Relaxed surfaces of ScSbPt (F-43m)

Miller indices refer to the conventional cell with roughly a = 6.3 Å. A slab's termination, or an adsorbate's site, needn't be the most stable one. Unless it was free, the lattice is the bulk crystal's, which may come from another functional.

A (110) slab (4 Pt, 4 Sb and 4 Sc atoms), relaxed in r2SCAN:
12
Lattice="4.4916 0 0 0 6.3521 0 0 0 21.6374" pbc="T T F"
Sb 0 3.245 7.268
Sc 0 0.029 7.554
Pt 2.246 1.586 7.648
Sc 2.246 3.15 9.659
Pt 0 4.76 9.715
Sb 2.246 6.285 9.716
Pt 2.246 1.584 11.922
Sb 0 3.109 11.922
Sc 0 6.326 11.978
Pt 0 4.762 13.99
Sc 2.246 3.205 14.083
Sb 2.246 0.069 14.37

A (110) slab with CO added as an adsorbate (1 C, 1 O, 8 Pt, 8 Sb and 8 Sc atoms), relaxed in r2SCAN with the first 12 atoms held:
26
Lattice="4.4916 6.3521 0 -4.4916 6.3521 0 0 0 21.6374" pbc="T T F"
Sb 0 3.245 6.018
Sb 0 9.598 6.018
Sc 0 0.029 6.304
Sc 0 6.381 6.304
Pt -2.246 7.938 6.398
Pt 2.246 7.938 6.398
Sc -2.246 9.502 8.409
Sc 2.246 9.502 8.409
Pt 0 4.76 8.465
Sb -2.246 6.285 8.466
Sb 2.246 6.285 8.466
Pt 0 11.112 8.465
Sb 0 3.151 10.688
Pt -2.245 7.916 10.676
Pt 2.246 7.916 10.676
Sb 0 9.437 10.653
Sc 0 12.674 10.713
Sc 0 6.281 10.768
Pt 0 11.065 12.731
Sc -2.202 9.452 12.865
Sc 2.203 9.452 12.865
Pt 0 4.579 13.046
Sb -2.25 6.372 13.05
Sb 2.251 6.372 13.05
C 0.007 4.062 14.862
O 0.015 3.838 15.993

A (110) slab with CO added as an adsorbate (1 C, 1 O, 8 Pt, 8 Sb and 8 Sc atoms), relaxed in r2SCAN with the first 12 atoms held:
26
Lattice="4.4916 6.3521 0 -4.4916 6.3521 0 0 0 21.6374" pbc="T T F"
Sb 0 3.245 6.018
Sb 0 9.598 6.018
Sc 0 0.029 6.304
Sc 0 6.381 6.304
Pt -2.246 7.938 6.398
Pt 2.246 7.938 6.398
Sc -2.246 9.502 8.409
Sc 2.246 9.502 8.409
Pt 0 4.76 8.465
Sb -2.246 6.285 8.466
Sb 2.246 6.285 8.466
Pt 0 11.112 8.465
Sb -0.006 3.085 10.654
Sc -0.003 6.32 10.716
Pt -2.242 7.922 10.677
Pt 2.241 7.918 10.681
Sb 0.005 9.494 10.68
Sc 0.002 12.642 10.752
Pt -0.011 4.706 12.737
Sc 2.197 3.109 12.861
Sc 2.342 9.383 12.946
Sb 2.26 6.333 13.027
Pt -0.025 10.967 12.971
Sb -2.243 6.389 13.053
C 0.556 10.085 14.538
O 1.394 9.497 15.133

A (110) slab (8 Pt, 8 Sb and 8 Sc atoms), relaxed in r2SCAN with the first 12 atoms held:
24
Lattice="4.4916 6.3521 0 -4.4916 6.3521 0 0 0 21.6374" pbc="T T F"
Sb 0 3.245 6.018
Sb 0 9.598 6.018
Sc 0 0.029 6.304
Sc 0 6.381 6.304
Pt -2.246 7.938 6.398
Pt 2.246 7.938 6.398
Sc -2.246 9.502 8.409
Sc 2.246 9.502 8.409
Pt 0 4.76 8.465
Sb -2.246 6.285 8.466
Sb 2.246 6.285 8.466
Pt 0 11.112 8.465
Sb 0 3.107 10.674
Sc 0 6.326 10.731
Pt -2.245 7.934 10.67
Pt 2.245 7.934 10.67
Sb 0 9.462 10.674
Sc 0 12.678 10.727
Pt 0 4.756 12.741
Pt 0 11.115 12.742
Sc -2.246 3.203 12.835
Sc 2.247 3.203 12.835
Sb -2.244 6.421 13.12
Sb 2.245 6.422 13.12

A (110) slab (8 Pt, 8 Sb and 8 Sc atoms), relaxed in HSE06+D4 with the first 12 atoms held:
24
Lattice="4.4916 6.3521 0 -4.4916 6.3521 0 0 0 21.6374" pbc="T T F"
Sb 0 3.245 6.018
Sb 0 9.598 6.018
Sc 0 0.029 6.304
Sc 0 6.381 6.304
Pt -2.246 7.938 6.398
Pt 2.246 7.938 6.398
Sc -2.246 9.502 8.409
Sc 2.246 9.502 8.409
Pt 0 4.76 8.465
Sb -2.246 6.285 8.466
Sb 2.246 6.285 8.466
Pt 0 11.112 8.465
Sb 0 3.101 10.625
Pt -2.246 7.942 10.62
Pt 2.246 7.942 10.62
Sb 0 9.453 10.625
Sc 0 6.338 10.679
Sc 0 12.69 10.679
Sc -2.246 3.214 12.749
Sc 2.246 3.214 12.749
Pt 0 4.761 12.665
Pt 0 11.113 12.665
Sb -2.246 6.416 13.016
Sb 2.246 6.416 13.016

A (110) slab with CO added as an adsorbate (1 C, 1 O, 8 Pt, 8 Sb and 8 Sc atoms), relaxed in HSE06+D4 with the first 12 atoms held:
26
Lattice="4.4916 6.3521 0 -4.4916 6.3521 0 0 0 21.6374" pbc="T T F"
Sb 0 3.245 6.018
Sb 0 9.598 6.018
Sc 0 0.029 6.304
Sc 0 6.381 6.304
Pt -2.246 7.938 6.398
Pt 2.246 7.938 6.398
Sc -2.246 9.502 8.409
Sc 2.246 9.502 8.409
Pt 0 4.76 8.465
Sb -2.246 6.285 8.466
Sb 2.246 6.285 8.466
Pt 0 11.112 8.465
Sb 0 3.144 10.635
Pt -2.248 7.925 10.626
Pt 2.248 7.925 10.626
Sb 0 9.427 10.61
Sc 0 6.289 10.713
Sc 0 12.687 10.665
Pt 0 11.07 12.659
Sc -2.211 9.463 12.784
Sc 2.211 9.463 12.784
Pt 0 4.592 12.955
Sb -2.248 6.369 12.958
Sb 2.248 6.37 12.958
C 0.003 4.096 14.776
O 0.007 3.883 15.901
